Relaxed point defects in RbSiGe2P3 (Pmc21)

Each is one defect in a periodic cell, named by the atoms that it adds and removes. Nearby atoms may have rearranged, and its site needn't be the most stable one. Unless it was free, the lattice is the bulk crystal's, which may come from another functional.

Ge in place of one P atom (Ge17P23Rb8Si8, charge +5), relaxed in r2SCAN:
56
Lattice="7.2439 9.5662 0 7.2439 -9.5662 0 7.2439 0 -10.6442" pbc="T T T"
Si 14.512 -1.345 -10.435
Si 18.085 -1.345 -10.435
Si 10.938 -1.431 -10.322
Si 14.416 8.134 -10.324
Rb 12.639 -5.726 -9.586
Rb 12.714 3.84 -9.587
Rb 16.3 -5.863 -9.506
P 7.268 0.679 -9.45
P 14.527 0.717 -9.483
P 18.071 0.716 -9.483
Rb 16.3 3.713 -9.462
P 10.841 0.68 -9.449
P 14.544 -2.963 -8.843
P 18.055 -2.964 -8.844
P 10.792 -3.005 -8.633
P 14.568 6.559 -8.636
Ge 12.655 -9.182 -8.064
Ge 12.699 0.388 -8.065
Ge 9.054 0.192 -7.972
Ge 16.299 0.152 -8.012
Ge 12.694 -2.048 -7.837
Ge 12.665 7.514 -7.841
Ge 16.3 -2.254 -7.318
Ge 9.056 -2.176 -7.199
P 16.299 1.848 -6.365
P 9.056 1.891 -6.354
P 12.66 -7.645 -6.325
P 12.694 1.923 -6.325
Si 10.851 -8.218 -5.062
Si 14.503 1.348 -5.063
Si 7.249 1.391 -5.048
Si 10.862 1.391 -5.047
Rb 9.052 5.614 -4.3
Rb 12.671 -3.772 -4.226
P 3.663 -0.74 -4.171
P 14.446 -0.739 -4.172
Rb 12.68 5.795 -4.224
P 7.242 -0.688 -4.142
P 10.868 -0.688 -4.142
Rb 9.053 -3.755 -3.99
P 7.215 2.938 -3.451
P 10.892 2.938 -3.451
P 10.911 -6.625 -3.426
P 14.444 2.941 -3.427
Ge 5.435 -0.189 -2.691
Ge 12.675 -0.19 -2.69
Ge 9.055 -0.095 -2.722
Ge 9.054 9.018 -2.717
Ge 9.056 -7.664 -2.597
Ge 5.474 2.219 -1.999
Ge 12.635 2.22 -2.001
Ge 9.054 2.325 -2.035
P 9.055 -1.816 -1.08
P 5.466 -1.894 -1.027
P 12.643 -1.895 -1.027
Ge 9.056 7.22 -0.97

Ge in place of one P atom (Ge17P23Rb8Si8, charge +4, atomic moments summing to 0.5 μB), relaxed in r2SCAN:
56
Lattice="7.2439 9.5662 0 7.2439 -9.5662 0 7.2439 0 -10.6442" pbc="T T T"
Si 14.51 -1.349 -10.433
Si 18.086 -1.348 -10.436
Si 10.929 -1.445 -10.338
Si 14.423 8.121 -10.341
Rb 16.299 -5.896 -9.596
Rb 12.649 -5.767 -9.573
Rb 12.707 3.796 -9.569
P 7.271 0.655 -9.451
P 14.528 0.698 -9.462
P 18.068 0.696 -9.459
Rb 16.299 3.694 -9.464
P 10.841 0.655 -9.449
P 14.538 -2.983 -8.859
P 18.06 -2.982 -8.863
P 10.8 -3.027 -8.664
P 14.558 6.537 -8.667
Ge 12.667 -9.216 -8.058
Ge 12.69 0.35 -8.057
Ge 16.297 0.125 -7.988
Ge 9.055 0.16 -7.976
Ge 12.697 -2.088 -7.801
Ge 12.661 7.478 -7.813
Ge 16.3 -2.295 -7.336
Ge 9.055 -2.22 -7.226
P 16.3 1.838 -6.372
P 9.054 1.874 -6.375
P 12.665 -7.67 -6.335
P 12.69 1.897 -6.336
Si 10.848 -8.209 -5.058
Si 7.252 1.393 -5.058
Si 10.858 1.393 -5.06
Si 14.506 1.359 -5.059
Rb 9.052 5.672 -4.253
Rb 12.662 -3.772 -4.227
P 3.653 -0.721 -4.159
P 14.459 -0.72 -4.16
Rb 12.691 5.794 -4.226
P 7.242 -0.676 -4.129
P 10.869 -0.676 -4.133
Rb 9.053 -3.764 -3.965
P 10.89 -6.639 -3.454
P 14.463 2.927 -3.454
P 7.218 2.953 -3.475
P 10.891 2.952 -3.476
Ge 5.428 -0.15 -2.692
Ge 9.057 -0.08 -2.719
Ge 12.681 -0.149 -2.695
Ge 9.056 9.144 -2.693
Ge 9.055 -7.525 -2.32
Ge 9.054 2.349 -2.062
Ge 5.457 2.272 -2.021
Ge 12.652 2.272 -2.022
P 9.054 -1.804 -1.083
P 5.468 -1.875 -1.039
P 12.641 -1.874 -1.042
Ge 9.056 7.257 -1.027

Ge in place of one P atom (Ge17P23Rb8Si8, charge +2, atomic moments summing to 0.5 μB), relaxed in r2SCAN:
56
Lattice="7.2439 9.5662 0 7.2439 -9.5662 0 7.2439 0 -10.6442" pbc="T T T"
Si 14.486 8.118 -10.476
Si 10.887 -1.418 -10.419
Si 14.486 -1.407 -10.405
Si 18.091 -1.398 -10.435
Rb 12.637 -5.739 -9.576
Ge 7.281 0.799 -9.626
P 18.006 0.653 -9.452
Rb 12.7 3.671 -9.454
Rb 16.362 -5.806 -9.412
P 10.948 0.629 -9.429
P 14.486 0.615 -9.387
Rb 16.286 3.678 -9.399
P 14.511 6.56 -8.852
P 10.861 -2.993 -8.844
P 14.5 -3.003 -8.845
P 18.097 -2.985 -8.844
Ge 12.645 -9.214 -8.128
Ge 9.097 0.202 -8.07
Ge 12.703 0.02 -7.966
Ge 16.271 0.031 -7.967
Ge 12.682 7.476 -7.703
Ge 9.085 -2.243 -7.461
Ge 12.684 -2.436 -7.388
Ge 16.278 -2.416 -7.364
P 12.642 -7.664 -6.373
P 12.69 1.804 -6.382
P 16.283 1.801 -6.375
P 9.086 1.868 -6.394
Si 10.848 -8.171 -5.061
Si 7.249 1.41 -5.116
Si 10.878 1.398 -5.07
Si 14.484 1.369 -5.055
Rb 12.674 5.866 -4.259
Rb 12.664 -3.757 -4.138
Rb 9.066 -3.696 -4.135
P 3.647 -0.655 -4.116
P 14.484 -0.686 -4.117
P 7.242 -0.628 -4.126
P 10.836 -0.649 -4.12
Rb 9.043 5.812 -4.104
P 10.857 -6.591 -3.464
P 7.24 2.989 -3.539
P 10.873 2.985 -3.477
P 14.487 2.966 -3.451
Ge 12.66 -0.182 -2.707
Ge 5.446 -0.072 -2.683
Ge 9.045 -0.055 -2.683
Ge 9.059 9.383 -2.697
Ge 9.052 -7.33 -2.1
Ge 12.676 2.232 -2.121
Ge 5.46 2.37 -2.075
Ge 9.028 2.393 -2.071
P 12.638 -1.906 -1.106
P 5.45 -1.833 -1.101
P 9.038 -1.822 -1.098
P 9.09 7.653 -1.101

Si in place of one Rb atom (Ge16P24Rb7Si9, charge +1), relaxed in r2SCAN:
56
Lattice="7.2439 9.5662 0 7.2439 -9.5662 0 7.2439 0 -10.6442" pbc="T T T"
Si 10.84 -1.513 -10.495
Si 14.495 8.055 -10.496
Si 14.48 -1.302 -10.402
Si 18.105 -1.294 -10.404
Si 9.045 2.177 -10.176
P 7.404 0.517 -9.466
P 10.69 0.517 -9.466
P 14.467 0.762 -9.465
P 18.113 0.767 -9.461
Rb 16.276 3.733 -9.492
Rb 13.15 -5.798 -9.393
Rb 12.169 3.769 -9.382
P 10.893 -3.041 -8.893
P 14.441 6.529 -8.892
P 14.503 -2.858 -8.828
P 18.081 -2.849 -8.829
Ge 12.657 -9.376 -8.042
Ge 12.683 0.179 -8.045
Ge 16.29 0.165 -8.022
Ge 9.047 -0.12 -7.858
Ge 9.046 -2.616 -7.418
Ge 12.655 -2.293 -7.441
Ge 16.292 -2.258 -7.382
Ge 12.683 7.286 -7.442
P 12.673 -7.664 -6.389
P 9.051 1.781 -6.438
P 12.671 1.893 -6.395
P 16.292 1.899 -6.386
Si 10.85 -8.131 -5.074
Si 7.243 1.43 -5.087
Si 10.858 1.427 -5.09
Si 14.494 1.432 -5.075
Rb 9.049 5.814 -4.266
Rb 12.619 -3.687 -4.176
P 3.679 -0.64 -4.179
P 14.419 -0.643 -4.18
Rb 12.727 5.878 -4.182
P 7.259 -0.583 -4.08
P 10.842 -0.585 -4.082
Rb 9.052 -3.665 -3.945
P 10.88 3.042 -3.553
P 7.215 3.04 -3.545
P 10.842 -6.61 -3.385
P 14.509 2.953 -3.388
Ge 9.048 9.3 -2.818
Ge 5.436 -0.025 -2.682
Ge 12.662 -0.025 -2.684
Ge 9.051 0.06 -2.658
Ge 9.054 -7.504 -2.108
Ge 9.051 2.521 -2.094
Ge 5.485 2.404 -2.006
Ge 12.613 2.405 -2.021
P 9.046 7.608 -1.18
P 5.457 -1.79 -1.11
P 12.637 -1.791 -1.113
P 9.049 -1.692 -1.073

Si in place of one Rb atom (Ge16P24Rb7Si9, charge +3), relaxed in r2SCAN:
56
Lattice="7.2439 9.5662 0 7.2439 -9.5662 0 7.2439 0 -10.6442" pbc="T T T"
Si 10.89 -1.487 -10.387
Si 14.453 -1.164 -10.421
Si 18.147 -1.163 -10.422
Si 14.468 8.082 -10.385
Si 16.3 -3.866 -10.31
Rb 16.294 3.724 -9.536
Rb 13.221 -5.884 -9.38
P 7.261 0.535 -9.405
P 10.853 0.531 -9.406
P 14.425 0.794 -9.375
P 18.173 0.796 -9.378
Rb 12.124 3.68 -9.378
P 10.896 -3.121 -8.882
P 14.639 -2.797 -8.918
P 17.964 -2.796 -8.918
P 14.459 6.446 -8.882
Ge 9.057 -0.063 -7.995
Ge 12.674 -0.029 -7.984
Ge 16.301 0.222 -8.023
Ge 12.681 9.539 -7.987
Ge 12.687 -2.56 -7.425
Ge 9.057 -2.529 -7.424
Ge 12.67 7.009 -7.424
Ge 16.301 -2.174 -7.325
P 9.056 1.732 -6.456
P 12.672 -7.831 -6.391
P 12.685 1.737 -6.391
P 16.299 1.888 -6.342
Si 10.859 -8.21 -5.072
Si 7.262 1.317 -5.12
Si 10.851 1.316 -5.12
Si 14.497 1.355 -5.071
Rb 9.052 -3.766 -4.179
P 7.212 -0.736 -4.176
P 10.899 -0.736 -4.174
Rb 9.052 5.716 -4.248
P 3.637 -0.681 -4.093
P 14.475 -0.682 -4.093
Rb 12.726 -3.754 -4.045
Rb 12.623 5.812 -4.049
P 10.925 -6.571 -3.49
P 7.27 2.891 -3.533
P 10.838 2.89 -3.534
P 14.432 2.995 -3.488
Ge 9.054 -0.156 -2.832
Ge 5.459 -0.113 -2.693
Ge 12.653 -0.116 -2.692
Ge 9.056 9.272 -2.682
Ge 9.058 -7.402 -2.413
Ge 5.505 2.313 -2.055
Ge 9.054 2.287 -2.062
Ge 12.606 2.31 -2.059
P 5.48 -1.824 -1.071
P 12.634 -1.824 -1.069
P 9.056 -1.705 -0.968
P 9.056 7.632 -1.047

Si in place of one Rb atom (Ge16P24Rb7Si9, charge -1), relaxed in r2SCAN:
56
Lattice="7.2439 9.5662 0 7.2439 -9.5662 0 7.2439 0 -10.6442" pbc="T T T"
Si 10.84 -1.427 -10.48
Si 14.511 8.134 -10.477
Si 14.49 -1.31 -10.392
Si 18.103 -1.318 -10.391
Si 9.055 2.116 -10.317
P 10.724 0.636 -9.563
P 7.368 0.626 -9.55
P 14.481 0.696 -9.363
P 18.129 0.685 -9.358
Rb 16.315 3.708 -9.425
Rb 13.171 -5.866 -9.318
Rb 12.204 3.695 -9.324
P 10.886 -2.993 -8.899
P 14.512 -2.926 -8.878
P 18.069 -2.942 -8.884
P 14.47 6.562 -8.9
Ge 12.674 -9.52 -7.996
Ge 9.053 0.036 -7.987
Ge 12.681 0.075 -8.007
Ge 16.302 0.059 -7.983
Ge 9.055 -2.455 -7.447
Ge 12.707 -2.391 -7.42
Ge 16.295 -2.386 -7.415
Ge 12.636 7.142 -7.424
P 12.675 -7.751 -6.41
P 9.057 1.836 -6.426
P 12.683 1.831 -6.406
P 16.301 1.828 -6.395
Si 10.879 -8.145 -5.095
Si 14.478 1.427 -5.093
Si 7.247 1.452 -5.096
Si 10.868 1.454 -5.095
Rb 9.055 5.856 -4.233
Rb 12.638 -3.638 -4.11
P 3.684 -0.623 -4.137
P 14.428 -0.618 -4.141
P 10.852 -0.541 -4.051
Rb 12.717 5.924 -4.096
Rb 9.055 -3.617 -4.037
P 7.264 -0.542 -4.05
P 7.225 3.069 -3.554
P 10.864 -6.564 -3.496
P 14.493 3.002 -3.485
P 10.888 3.066 -3.548
Ge 9.055 9.406 -2.786
Ge 5.44 0.017 -2.652
Ge 12.675 0.019 -2.651
Ge 9.058 0.09 -2.633
Ge 9.06 -7.347 -2.179
Ge 9.054 2.559 -2.089
Ge 5.458 2.471 -2.045
Ge 12.652 2.472 -2.033
P 9.055 7.674 -1.181
P 5.459 -1.757 -1.098
P 12.648 -1.757 -1.098
P 9.052 -1.681 -1.081

Si in place of one Rb atom (Ge16P24Rb7Si9, charge -3), relaxed in r2SCAN:
56
Lattice="7.2439 9.5662 0 7.2439 -9.5662 0 7.2439 0 -10.6442" pbc="T T T"
Si 10.825 -1.368 -10.458
Si 9.053 2.327 -10.48
Si 14.501 8.208 -10.451
Si 14.466 -1.337 -10.376
Si 18.101 -1.334 -10.377
P 7.378 0.775 -9.68
P 10.72 0.762 -9.678
Rb 16.278 3.641 -9.374
Rb 13.057 -5.941 -9.279
P 14.409 0.59 -9.253
P 18.141 0.594 -9.256
Rb 12.265 3.624 -9.272
P 14.509 -3.058 -8.972
P 18.061 -3.054 -8.971
P 10.869 -2.998 -8.912
P 14.465 6.576 -8.905
Ge 9.05 0.124 -8.117
Ge 5.518 -0.11 -7.929
Ge 12.549 -0.114 -7.906
Ge 16.278 -0.058 -7.934
Ge 16.284 -2.549 -7.491
Ge 9.049 -2.353 -7.475
Ge 12.753 -2.619 -7.422
Ge 12.574 6.96 -7.422
P 12.651 -7.829 -6.407
P 12.699 1.742 -6.397
P 9.054 1.836 -6.443
P 16.298 1.753 -6.388
Si 10.882 -8.145 -5.084
Si 14.471 1.432 -5.078
Si 7.238 1.463 -5.113
Si 10.868 1.464 -5.109
Rb 9.062 5.889 -4.248
Rb 9.064 -3.574 -4.069
Rb 12.656 -3.616 -4.064
P 3.671 -0.61 -4.094
P 14.431 -0.602 -4.097
Rb 12.716 5.949 -4.062
P 7.259 -0.515 -4.03
P 10.845 -0.513 -4.025
P 7.226 3.085 -3.57
P 10.886 3.087 -3.566
P 10.849 -6.536 -3.522
P 14.503 3.034 -3.513
Ge 9.049 9.428 -2.728
Ge 5.43 0.044 -2.627
Ge 12.674 0.05 -2.625
Ge 9.049 0.112 -2.612
Ge 9.056 -7.318 -2.164
Ge 5.434 2.513 -2.054
Ge 9.056 2.59 -2.104
Ge 12.674 2.517 -2.043
P 9.039 7.67 -1.16
P 5.437 -1.739 -1.094
P 9.042 -1.66 -1.071
P 12.649 -1.731 -1.089

Si in place of one Rb atom (Ge16P24Rb7Si9, charge +2, atomic moments summing to 0.5 μB), relaxed in r2SCAN:
56
Lattice="7.2439 9.5662 0 7.2439 -9.5662 0 7.2439 0 -10.6442" pbc="T T T"
Si 10.877 -1.496 -10.406
Si 14.446 -1.172 -10.423
Si 18.152 -1.171 -10.423
Si 14.478 8.071 -10.406
Si 16.3 -3.866 -10.348
Rb 16.297 3.699 -9.525
Rb 13.236 -5.906 -9.398
P 7.259 0.509 -9.406
P 10.851 0.509 -9.406
P 14.429 0.774 -9.366
P 18.168 0.776 -9.367
Rb 12.112 3.659 -9.396
P 10.888 -3.131 -8.896
P 14.636 -2.814 -8.93
P 17.965 -2.813 -8.93
P 14.469 6.436 -8.896
Ge 9.056 -0.09 -7.996
Ge 12.668 -0.045 -7.984
Ge 16.299 0.202 -8.002
Ge 12.684 9.523 -7.984
Ge 9.057 -2.556 -7.42
Ge 12.68 -2.576 -7.436
Ge 12.679 6.992 -7.437
Ge 16.3 -2.202 -7.333
P 9.056 1.709 -6.463
P 12.679 -7.841 -6.407
P 12.676 1.724 -6.407
P 16.301 1.881 -6.347
Si 10.866 -8.203 -5.071
Si 7.26 1.315 -5.125
Si 10.851 1.315 -5.125
Si 14.49 1.363 -5.072
Rb 9.053 -3.791 -4.187
P 7.208 -0.728 -4.162
P 10.903 -0.727 -4.161
Rb 9.054 5.748 -4.224
P 3.627 -0.664 -4.08
P 14.488 -0.663 -4.08
Rb 12.724 -3.755 -4.03
Rb 12.629 5.812 -4.03
P 10.92 -6.59 -3.5
P 7.269 2.894 -3.548
P 10.843 2.894 -3.547
P 14.433 2.977 -3.503
Ge 9.055 -0.143 -2.83
Ge 5.451 -0.075 -2.687
Ge 12.663 -0.073 -2.689
Ge 9.058 9.364 -2.654
Ge 9.053 -7.307 -2.245
Ge 9.056 2.304 -2.081
Ge 5.498 2.357 -2.046
Ge 12.614 2.356 -2.046
P 5.476 -1.813 -1.083
P 12.635 -1.81 -1.083
P 9.056 7.635 -1.079
P 9.056 -1.697 -0.97

Si in place of one Rb atom (Ge16P24Rb7Si9, charge -2, atomic moments summing to 0.4 μB), loosely relaxed in r2SCAN:
56
Lattice="7.2439 9.5662 0 7.2439 -9.5662 0 7.2439 0 -10.6442" pbc="T T T"
Si 10.831 -1.399 -10.463
Si 14.506 8.166 -10.461
Si 14.477 -1.333 -10.385
Si 18.101 -1.332 -10.386
Si 9.043 2.243 -10.414
P 7.368 0.692 -9.601
P 10.722 0.693 -9.602
Rb 16.284 3.667 -9.388
Rb 13.096 -5.92 -9.309
P 14.452 0.633 -9.309
P 18.127 0.634 -9.308
Rb 12.233 3.645 -9.309
P 10.868 -2.998 -8.9
P 14.507 -3.009 -8.932
P 18.071 -3.006 -8.931
P 14.468 6.57 -8.895
Ge 5.466 -0.032 -7.964
Ge 12.626 -0.031 -7.964
Ge 16.289 -0.016 -7.955
Ge 9.046 0.068 -8.048
Ge 16.288 -2.488 -7.462
Ge 12.731 -2.516 -7.422
Ge 9.049 -2.411 -7.446
Ge 12.603 7.052 -7.419
P 12.659 -7.793 -6.408
P 9.05 1.829 -6.441
P 12.684 1.773 -6.408
P 16.293 1.777 -6.392
Si 10.876 -8.148 -5.089
Si 14.467 1.418 -5.089
Si 7.24 1.455 -5.106
Si 10.86 1.455 -5.105
Rb 9.051 5.874 -4.236
Rb 9.054 -3.599 -4.058
Rb 12.639 -3.632 -4.077
P 3.677 -0.618 -4.115
P 14.421 -0.617 -4.115
Rb 12.713 5.935 -4.078
P 7.26 -0.53 -4.041
P 10.842 -0.53 -4.041
P 7.211 3.065 -3.554
P 10.89 3.067 -3.555
P 10.848 -6.554 -3.509
P 14.496 3.013 -3.509
Ge 9.049 9.421 -2.762
Ge 5.434 0.035 -2.642
Ge 12.666 0.035 -2.639
Ge 9.051 0.098 -2.623
Ge 9.05 -7.33 -2.162
Ge 9.052 2.572 -2.099
Ge 5.43 2.495 -2.037
Ge 12.67 2.495 -2.039
P 9.047 7.681 -1.169
P 5.444 -1.742 -1.096
P 9.045 -1.673 -1.077
P 12.649 -1.742 -1.093

Si in place of one P atom (Ge16P23Rb8Si9, charge +1), relaxed in r2SCAN:
56
Lattice="7.2439 9.5662 0 7.2439 -9.5662 0 7.2439 0 -10.6442" pbc="T T T"
Si 11 -1.442 -10.359
Si 14.51 -1.419 -10.435
Si 18.091 -1.419 -10.435
Si 14.356 8.12 -10.36
Rb 16.298 -5.956 -9.431
Rb 12.683 -5.947 -9.449
P 14.494 0.566 -9.378
P 18.111 0.566 -9.378
Rb 12.671 3.62 -9.449
Rb 16.3 3.594 -9.406
P 7.231 0.544 -9.34
P 10.884 0.546 -9.336
P 10.876 -3.096 -8.884
P 14.494 -3.065 -8.934
P 18.106 -3.063 -8.931
P 14.482 6.47 -8.882
Ge 9.056 -0.079 -7.954
Ge 16.303 -0.052 -7.979
Ge 12.714 -0.045 -7.934
Ge 12.647 9.522 -7.933
Ge 16.299 -2.529 -7.461
Ge 9.058 -2.544 -7.429
Ge 12.71 -2.534 -7.438
Ge 12.648 7.034 -7.436
P 12.688 -7.769 -6.458
P 12.669 1.796 -6.459
P 16.301 1.76 -6.454
P 9.058 1.747 -6.448
Si 10.881 -8.128 -5.14
Si 7.244 1.422 -5.118
Si 10.87 1.423 -5.117
Si 14.477 1.439 -5.142
P 3.684 -0.587 -4.157
P 14.431 -0.586 -4.159
Rb 9.056 5.911 -4.2
Rb 12.648 -3.65 -4.117
Rb 9.056 -3.627 -4.093
P 7.25 -0.564 -4.067
P 10.865 -0.563 -4.062
Rb 12.71 5.915 -4.115
P 10.868 -6.531 -3.586
P 14.489 3.034 -3.587
P 7.245 3.057 -3.603
P 10.872 3.058 -3.602
Ge 16.301 -0.029 -2.888
Ge 5.44 0.035 -2.661
Ge 12.679 0.034 -2.66
Ge 9.056 0.058 -2.652
Ge 9.057 -7.096 -2.155
Ge 5.443 2.513 -2.122
Ge 9.059 2.542 -2.127
Ge 12.673 2.511 -2.119
P 5.478 -1.781 -1.127
P 9.056 -1.754 -1.124
P 12.634 -1.783 -1.128
Si 1.812 -1.23 -0.915

Si in place of one P atom (Ge16P23Rb8Si9, charge +3), relaxed in r2SCAN:
56
Lattice="7.2439 9.5662 0 7.2439 -9.5662 0 7.2439 0 -10.6442" pbc="T T T"
Si 18.063 -1.357 -10.46
Si 10.886 -1.483 -10.362
Si 14.489 -1.412 -10.396
Si 14.423 8.139 -10.388
Rb 16.34 -5.922 -9.605
Rb 12.707 -5.796 -9.451
P 18.061 0.67 -9.451
Rb 16.372 3.698 -9.483
P 7.274 0.636 -9.425
P 10.888 0.578 -9.401
P 14.484 0.617 -9.404
Rb 12.751 3.633 -9.413
P 18.106 -3.034 -8.943
P 14.549 -3.009 -8.833
P 14.61 6.491 -8.762
P 10.954 -3.013 -8.725
Ge 12.654 -9.278 -8.061
Ge 12.701 0.027 -7.956
Ge 9.074 0.076 -7.98
Ge 16.286 0.057 -7.991
Ge 12.708 7.405 -7.911
Ge 16.332 -2.393 -7.392
Ge 12.785 -2.414 -7.303
Ge 9.142 -2.344 -7.336
P 12.634 -7.706 -6.353
P 9.032 1.836 -6.416
P 12.663 1.83 -6.401
P 16.278 1.816 -6.398
Si 10.815 -8.196 -5.07
Si 7.234 1.391 -5.08
Si 10.843 1.412 -5.093
Si 14.463 1.4 -5.093
Rb 8.967 5.743 -4.255
Rb 12.614 5.89 -4.172
Rb 9.043 -3.674 -4.082
P 3.62 -0.668 -4.097
P 7.214 -0.644 -4.105
P 10.83 -0.624 -4.115
P 14.43 -0.646 -4.138
Rb 12.651 -3.69 -4.014
P 10.874 -6.558 -3.503
P 7.193 2.978 -3.523
P 10.834 3.003 -3.532
P 14.41 3.036 -3.511
Ge 12.638 -0.079 -2.692
Ge 9.027 -0.031 -2.688
Ge 9 9.16 -2.666
Ge 5.418 -0.114 -2.645
Ge 9.012 -7.501 -2.529
Ge 9.019 2.418 -2.074
Ge 12.593 2.362 -2.072
Ge 5.439 2.334 -2.05
P 5.448 -1.864 -1.054
P 9.032 -1.801 -1.102
P 12.625 -1.812 -1.071
Si 9.032 7.415 -1.024

Si in place of one P atom (Ge16P23Rb8Si9, charge +5), loosely relaxed in r2SCAN:
56
Lattice="7.2439 9.5662 0 7.2439 -9.5662 0 7.2439 0 -10.6442" pbc="T T T"
Si 14.489 8.222 -10.567
Si 10.863 -1.398 -10.374
Si 18.111 -1.39 -10.369
Si 14.488 -1.398 -10.336
Rb 16.396 -5.385 -10.185
Rb 12.585 -5.428 -10.113
Si 14.491 -8.624 -9.848
P 10.976 0.716 -9.482
P 18.007 0.724 -9.48
P 14.482 0.679 -9.42
Rb 16.269 3.737 -9.352
Rb 12.69 3.729 -9.32
P 14.486 6.7 -8.843
P 14.486 -2.956 -8.72
P 10.855 -2.936 -8.672
P 18.127 -2.925 -8.669
Ge 12.705 -8.904 -8.221
Ge 9.033 0.67 -8.223
Ge 12.706 0.164 -7.964
Ge 16.268 0.183 -7.974
Ge 9.05 -1.772 -7.86
Ge 12.69 7.791 -7.824
Ge 12.704 -2.244 -7.294
Ge 16.27 -2.223 -7.321
P 12.666 -7.57 -6.296
P 12.687 1.847 -6.303
P 16.284 1.851 -6.302
P 9.069 1.996 -6.293
Si 10.865 -8.213 -5.036
Si 14.485 1.305 -5.019
Si 7.245 1.38 -5.042
Si 10.867 1.35 -5.031
Rb 9.055 5.578 -4.277
Rb 12.674 -3.962 -4.186
Rb 9.067 -3.845 -4.202
P 3.698 -0.768 -4.211
P 10.789 -0.768 -4.203
P 14.486 -0.834 -4.227
Rb 12.663 5.725 -4.155
P 7.243 -0.725 -4.135
P 7.245 2.874 -3.389
P 10.848 -6.72 -3.343
P 10.882 2.845 -3.338
P 14.488 2.834 -3.339
Ge 12.648 -0.424 -2.816
Ge 9.083 9.135 -2.823
Ge 5.441 -0.2 -2.679
Ge 9.045 -0.2 -2.675
Ge 9.037 -7.65 -2.141
Ge 12.697 1.924 -2.131
Ge 5.457 2.213 -1.951
Ge 9.03 2.212 -1.948
P 12.636 -2.008 -1.074
P 9.095 7.552 -1.082
P 5.446 -1.916 -1.008
P 9.041 -1.916 -1.005

Si in place of one P atom (Ge16P23Rb8Si9, charge +4, atomic moments summing to 0.5 μB), relaxed in r2SCAN:
56
Lattice="7.2439 9.5662 0 7.2439 -9.5662 0 7.2439 0 -10.6442" pbc="T T T"
Si 14.492 8.186 -10.492
Si 10.875 -1.379 -10.396
Si 14.488 -1.388 -10.363
Si 18.101 -1.376 -10.395
Rb 16.391 -5.406 -10.143
Rb 12.598 -5.513 -9.955
Si 14.487 -8.688 -9.736
P 10.971 0.728 -9.502
P 18.015 0.726 -9.495
P 14.49 0.678 -9.423
Rb 16.269 3.734 -9.382
Rb 12.682 3.736 -9.325
P 14.492 -2.95 -8.753
P 14.483 6.671 -8.774
P 10.841 -2.919 -8.724
P 18.128 -2.903 -8.728
Ge 12.673 -9.038 -8.181
Ge 9.064 0.577 -8.194
Ge 12.703 0.147 -7.99
Ge 16.278 0.136 -7.992
Ge 9.042 -1.854 -7.722
Ge 12.682 7.671 -7.634
Ge 12.696 -2.268 -7.339
Ge 16.284 -2.277 -7.324
P 12.654 -7.593 -6.33
P 12.691 1.832 -6.32
P 16.285 1.831 -6.326
P 9.079 1.981 -6.318
Si 7.241 1.4 -5.07
Si 10.864 -8.208 -5.048
Si 14.49 1.309 -5.032
Si 10.87 1.355 -5.043
Rb 9.064 -3.827 -4.325
Rb 12.676 -3.906 -4.163
P 3.678 -0.751 -4.188
P 10.812 -0.753 -4.181
P 14.485 -0.81 -4.194
Rb 9.056 5.638 -4.229
Rb 12.66 5.756 -4.229
P 7.24 -0.699 -4.15
P 10.849 -6.689 -3.378
P 7.241 2.908 -3.428
P 10.883 2.875 -3.38
P 14.49 2.863 -3.374
Ge 12.661 -0.373 -2.773
Ge 9.074 9.174 -2.783
Ge 5.436 -0.178 -2.691
Ge 9.044 -0.19 -2.695
Ge 9.042 -7.591 -2.153
Ge 12.691 1.999 -2.136
Ge 5.457 2.243 -1.987
Ge 9.03 2.23 -2.002
P 12.644 -1.991 -1.062
P 9.092 7.567 -1.063
P 5.446 -1.899 -1.038
P 9.04 -1.9 -1.039

P in place of one Rb atom (Ge16P25Rb7Si8, charge +2), loosely relaxed in r2SCAN:
56
Lattice="7.2439 9.5662 0 7.2439 -9.5662 0 7.2439 0 -10.6442" pbc="T T T"
Si 14.518 8.089 -10.475
Si 10.91 -1.395 -10.413
Si 14.528 -1.317 -10.375
Si 18.135 -1.299 -10.412
P 7.297 0.625 -9.557
P 10.898 0.69 -9.53
P 18.146 0.795 -9.513
P 14.506 0.754 -9.444
Rb 12.172 3.806 -9.408
Rb 16.221 3.824 -9.435
Rb 12.854 -5.594 -8.896
P 10.866 -2.909 -8.796
P 14.563 -2.866 -8.798
P 18.136 -2.824 -8.814
P 14.491 6.658 -8.807
Ge 12.689 0.133 -8.058
Ge 16.351 0.167 -8.06
Ge 12.64 -9.332 -8.029
Ge 9.163 0.219 -8.025
Ge 12.715 -2.279 -7.388
Ge 9.066 -2.248 -7.372
Ge 16.351 -2.244 -7.365
Ge 12.689 7.353 -7.394
P 12.692 1.866 -6.422
P 16.369 1.881 -6.403
P 12.704 -7.657 -6.292
P 9.115 1.954 -6.348
Si 14.528 1.327 -5.223
Si 10.878 -8.128 -4.997
Si 7.308 1.438 -5.036
Si 10.929 1.457 -5.021
P 14.53 -0.758 -4.279
Rb 9.143 5.729 -4.279
Rb 12.674 -3.802 -4.189
P 3.731 -0.638 -4.123
P 7.292 -0.593 -4.067
P 10.845 -0.615 -4.133
Rb 12.742 5.915 -4.137
Rb 9.088 -3.642 -4.044
P 14.545 2.935 -3.65
P 7.292 3.016 -3.458
P 10.863 -6.595 -3.281
P 10.988 2.983 -3.297
Ge 12.738 -0.311 -2.812
Ge 9.079 9.224 -2.807
Ge 5.492 -0.039 -2.627
Ge 9.086 -0.02 -2.634
Ge 8.931 -7.555 -2.264
Ge 12.929 2.032 -2.242
Ge 9.068 2.391 -1.958
Ge 5.542 2.377 -1.933
P 12.68 -1.883 -1.092
P 5.491 -1.804 -1.064
P 9.087 -1.76 -1.059
P 9.104 7.638 -1.097
P 7.357 -7.224 -0.405
